Relaxed crystal structures

Cu3ZrO5 (P63/mmc), relaxed in r2SCAN:
{"group": "P6_3/mmc", "cell": {"a": 3.201, "c": 25.759}, "sites": [["Cu", "2c", "1/3", "2/3", 0.25], ["Cu", "4f", "1/3", "2/3", 0.1433], ["Zr", "2a", 0, 0, 0], ["O", "2d", "1/3", "2/3", 0.75], ["O", "4e", 0, 0, 0.1395], ["O", "4f", "1/3", "2/3", 0.538]]}

Cu3ZrO5 (P2/c), relaxed in r2SCAN:
{"group": "P2/c", "cell": {"a": 6.682, "b": 4.749, "c": 6.505, "beta": 103.96}, "sites": [["Cu", "2a", 0, 0, 0], ["Cu", "4g", 0.2085, 0.4968, 0.3886], ["Zr", "2f", 0.5, 0.9249, 0.25], ["O", "2e", 0, 0.2243, 0.25], ["O", "4g", 0.2069, 0.2771, 0.6386], ["O", "4g", 0.4085, 0.2291, 0.0249]]}

Cu3ZrO5 (P-1), relaxed in r2SCAN:
{"group": "P-1", "cell": {"a": 10.938, "b": 3.465, "c": 5.332, "alpha": 90.83, "beta": 101.68, "gamma": 97.45}, "sites": [["Zr", "2i", 0.1192, 0.2745, 0.3872], ["Cu", "2i", 0.1911, 0.6466, 0.9266], ["Cu", "2i", 0.3939, 0.2019, 0.97], ["Cu", "2i", 0.3939, 0.699, 0.4734], ["O", "2i", 0.0988, 0.7686, 0.173], ["O", "2i", 0.0791, 0.7957, 0.6384], ["O", "2i", 0.2895, 0.3811, 0.1944], ["O", "2i", 0.2836, 0.4379, 0.688], ["O", "2i", 0.4997, -0.0329, 0.2504]]}

Cu3ZrO5 (P-1), relaxed in r2SCAN:
{"group": "P-1", "cell": {"a": 5.288, "b": 5.891, "c": 7.193, "alpha": 101.83, "beta": 83.2, "gamma": 71.07}, "sites": [["Zr", "2i", 0.3362, 0.7273, 0.1869], ["Cu", "2i", 0.7871, 0.4159, 0.3923], ["Cu", "2i", 0.2287, 0.0915, 0.5985], ["Cu", "2i", 0.6455, 0.775, 0.7886], ["O", "2i", 0.6156, 0.3587, 0.1086], ["O", "2i", 0.1005, 0.1027, 0.3427], ["O", "2i", 0.4511, 0.7239, 0.4728], ["O", "2i", 0.9453, 0.4348, 0.7165], ["O", "2i", 0.3756, 0.1033, 0.8314]]}

ZrO2 (P21/m), no spin, relaxed in r2SCAN:
{"group": "P2_1/m", "cell": {"a": 3.842, "b": 3.493, "c": 5.438, "beta": 103.54}, "sites": [["Zr", "2e", 0.3296, 0.25, 0.7317], ["O", "2e", 0.2663, 0.75, 0.9201], ["O", "2e", 0.2356, 0.75, 0.4352]]}

Cu3ZrO5 (P-1), relaxed in r2SCAN:
{"group": "P-1", "cell": {"a": 42.106, "b": 3.521, "c": 5.281, "alpha": 90.11, "beta": 89.81, "gamma": 89.66}, "sites": [["Zr", "2i", 0.016, 0.7485, 0.7591], ["Zr", "2i", 0.0732, 0.246, 0.3821], ["Zr", "2i", 0.1048, 0.7447, 0.9007], ["Zr", "2i", 0.1631, 0.2108, 0.5466], ["Cu", "2i", 0.1822, 0.5503, 0.0564], ["Cu", "2i", 0.2324, 0.0167, 0.0277], ["Cu", "2i", 0.2327, 0.5145, 0.529], ["Cu", "2i", 0.2861, 0.5159, 0.0183], ["Cu", "2i", 0.286, 0.0155, 0.5184], ["Cu", "2i", 0.3395, 0.0114, 0.0115], ["Cu", "2i", 0.3395, 0.5114, 0.5116], ["Cu", "2i", 0.393, 0.5077, 0.0067], ["Cu", "2i", 0.393, 0.0077, 0.5067], ["Cu", "2i", 0.4465, 0.0038, 0.0031], ["Cu", "2i", 0.4465, 0.5038, 0.5031], ["Cu", "1e", 0.5, 0.5, 0], ["Cu", "1f", 0.5, 0, 0.5], ["O", "2i", 0.0209, 0.2486, 0.9605], ["O", "2i", 0.0233, 0.2483, 0.4741], ["O", "2i", 0.0679, 0.7463, 0.1806], ["O", "2i", 0.0658, 0.7443, 0.6653], ["O", "2i", 0.1099, 0.244, 0.1028], ["O", "2i", 0.1129, 0.2378, 0.6154], ["O", "2i", 0.1587, 0.7206, 0.3421], ["O", "2i", 0.1541, 0.7494, 0.8162], ["O", "2i", 0.2065, 0.2542, 0.2888], ["O", "2i", 0.2046, 0.2873, 0.782], ["O", "2i", 0.2595, 0.7587, 0.2726], ["O", "2i", 0.2591, 0.7765, 0.7735], ["O", "2i", 0.3128, 0.2577, 0.2648], ["O", "2i", 0.3128, 0.2687, 0.7645], ["O", "2i", 0.3662, 0.7562, 0.2589], ["O", "2i", 0.3663, 0.763, 0.759], ["O", "2i", 0.4197, 0.2535, 0.2548], ["O", "2i", 0.4198, 0.258, 0.7548], ["O", "2i", 0.4732, 0.7502, 0.2515], ["O", "2i", 0.4733, 0.7537, 0.7515]]}

Cu3ZrO5 (P21), relaxed in r2SCAN:
{"group": "P2_1", "cell": {"a": 30.582, "b": 3.535, "c": 7.223, "beta": 91.1}, "sites": [["Cu", "2a", 0.0264, -0.0037, 0.1431], ["Cu", "2a", 0.0264, 0.0011, 0.6431], ["Cu", "2a", 0.0793, 0.5009, 0.9219], ["Cu", "2a", 0.0793, 0.4959, 0.4222], ["Cu", "2a", 0.1324, -0.0047, 0.7086], ["Cu", "2a", 0.132, 0.001, 0.2078], ["Cu", "2a", 0.1842, 0.5055, 0.4888], ["Cu", "2a", 0.1852, 0.4977, 0.9859], ["Cu", "2a", 0.2369, 0, 0.2712], ["Cu", "2a", 0.2401, 0.0084, 0.7757], ["Cu", "2a", 0.2908, 0.5323, 0.0576], ["Cu", "2a", 0.2854, 0.4897, 0.5559], ["Zr", "2a", 0.3598, 0.2236, 0.3103], ["Zr", "2a", 0.3677, 0.7536, 0.7445], ["Zr", "2a", 0.46, 0.7431, 0.39], ["Zr", "2a", 0.4491, 0.2474, 0.9606], ["O", "2a", 0.0264, 0.7933, 0.3929], ["O", "2a", 0.0264, 0.2039, 0.8928], ["O", "2a", 0.0792, 0.2935, 0.1723], ["O", "2a", 0.0793, 0.7044, 0.6723], ["O", "2a", 0.1321, 0.7927, 0.9579], ["O", "2a", 0.132, 0.2028, 0.4582], ["O", "2a", 0.1855, 0.2913, 0.738], ["O", "2a", 0.1848, 0.7036, 0.2369], ["O", "2a", 0.236, 0.8072, 0.5269], ["O", "2a", 0.2387, 0.2158, 0.0198], ["O", "2a", 0.2871, 0.3101, 0.301], ["O", "2a", 0.2962, 0.7177, 0.808], ["O", "2a", 0.3454, 0.7345, 0.1658], ["O", "2a", 0.3387, 0.2304, 0.5802], ["O", "2a", 0.3938, 0.7445, 0.4758], ["O", "2a", 0.3799, 0.2481, 0.8898], ["O", "2a", 0.4255, 0.2421, 0.2264], ["O", "2a", 0.4364, 0.7473, 0.8204], ["O", "2a", 0.4718, 0.2434, 0.5323], ["O", "2a", 0.4844, 0.7431, 0.1245]]}

ZrO2 (P42/nmc), no spin, relaxed in r2SCAN:
{"group": "P4_2/nmc", "origin": 1, "cell": {"a": 3.601, "c": 5.228}, "sites": [["Zr", "2a", 0, 0, 0], ["O", "4d", 0, 0.5, 0.1969]]}

Cu3ZrO5 (P-1), relaxed in r2SCAN:
{"group": "P-1", "cell": {"a": 21.432, "b": 5.307, "c": 3.49, "alpha": 90.16, "beta": 81.37, "gamma": 86.81}, "sites": [["Cu", "1d", 0.5, 0, 0], ["Cu", "1h", 0.5, 0.5, 0.5], ["Cu", "2i", 0.1854, 0.5314, 0.2641], ["Cu", "2i", 0.2862, 0.5339, 0.6997], ["Cu", "2i", 0.2869, 0.0327, 0.201], ["Cu", "2i", 0.3931, 0.0174, 0.5984], ["Cu", "2i", 0.3934, 0.5175, 0.0978], ["Zr", "2i", 0.0306, 0.7338, 0.2208], ["Zr", "2i", 0.1483, 0.0492, 0.636], ["O", "2i", 0.0421, 0.5269, 0.7104], ["O", "2i", 0.0477, 0.0105, 0.7091], ["O", "2i", 0.1295, 0.7871, 0.1227], ["O", "2i", 0.1391, 0.2575, 0.1367], ["O", "2i", 0.2308, 0.7937, 0.4836], ["O", "2i", 0.2345, 0.2861, 0.51], ["O", "2i", 0.3402, 0.2759, 0.9057], ["O", "2i", 0.3396, 0.7752, 0.8888], ["O", "2i", 0.4466, 0.2587, 0.3064], ["O", "2i", 0.4466, 0.7589, 0.2926]]}

Cu3ZrO5 (P-1), relaxed in r2SCAN+U:
{"group": "P-1", "cell": {"a": 10.993, "b": 3.447, "c": 5.344, "alpha": 90.96, "beta": 101.9, "gamma": 97.37}, "sites": [["Zr", "2i", 0.1188, 0.2726, 0.3883], ["Cu", "2i", 0.1908, 0.6435, 0.9275], ["Cu", "2i", 0.3926, 0.2065, 0.9721], ["Cu", "2i", 0.3944, 0.7037, 0.4714], ["O", "2i", 0.0981, 0.7657, 0.1735], ["O", "2i", 0.0788, 0.7976, 0.6394], ["O", "2i", 0.2881, 0.3734, 0.1969], ["O", "2i", 0.2836, 0.4391, 0.6876], ["O", "2i", 0.5005, -0.0365, 0.2475]]}

Cu3ZrO5 (P21/c), relaxed in r2SCAN:
{"group": "P2_1/c", "cell": {"a": 29.198, "b": 3.733, "c": 7.329, "beta": 93.68}, "sites": [["Cu", "4e", 0.0263, 0.2478, 0.3993], ["Cu", "4e", 0.079, 0.7522, 0.1906], ["Cu", "4e", 0.1317, 0.2475, 0.9893], ["Cu", "4e", 0.1841, 0.7451, 0.2808], ["Cu", "4e", 0.2372, 0.2443, 0.08], ["Cu", "4e", 0.2864, 0.7254, 0.8698], ["Zr", "4e", 0.3587, 0.1579, 0.1501], ["Zr", "4e", 0.4544, 0.6551, 0.114], ["O", "4e", 0.0263, 0.0571, 0.649], ["O", "4e", 0.079, 0.5569, 0.441], ["O", "4e", 0.1316, 0.0567, 0.239], ["O", "4e", 0.1846, 0.5555, 0.0312], ["O", "4e", 0.2362, 0.0634, 0.8288], ["O", "4e", 0.2892, 0.5908, 0.6181], ["O", "4e", 0.333, 0.1508, 0.4047], ["O", "4e", 0.386, 0.6598, 0.212], ["O", "4e", 0.4264, 0.1611, 0.0528], ["O", "4e", 0.4831, 0.6956, 0.864]]}
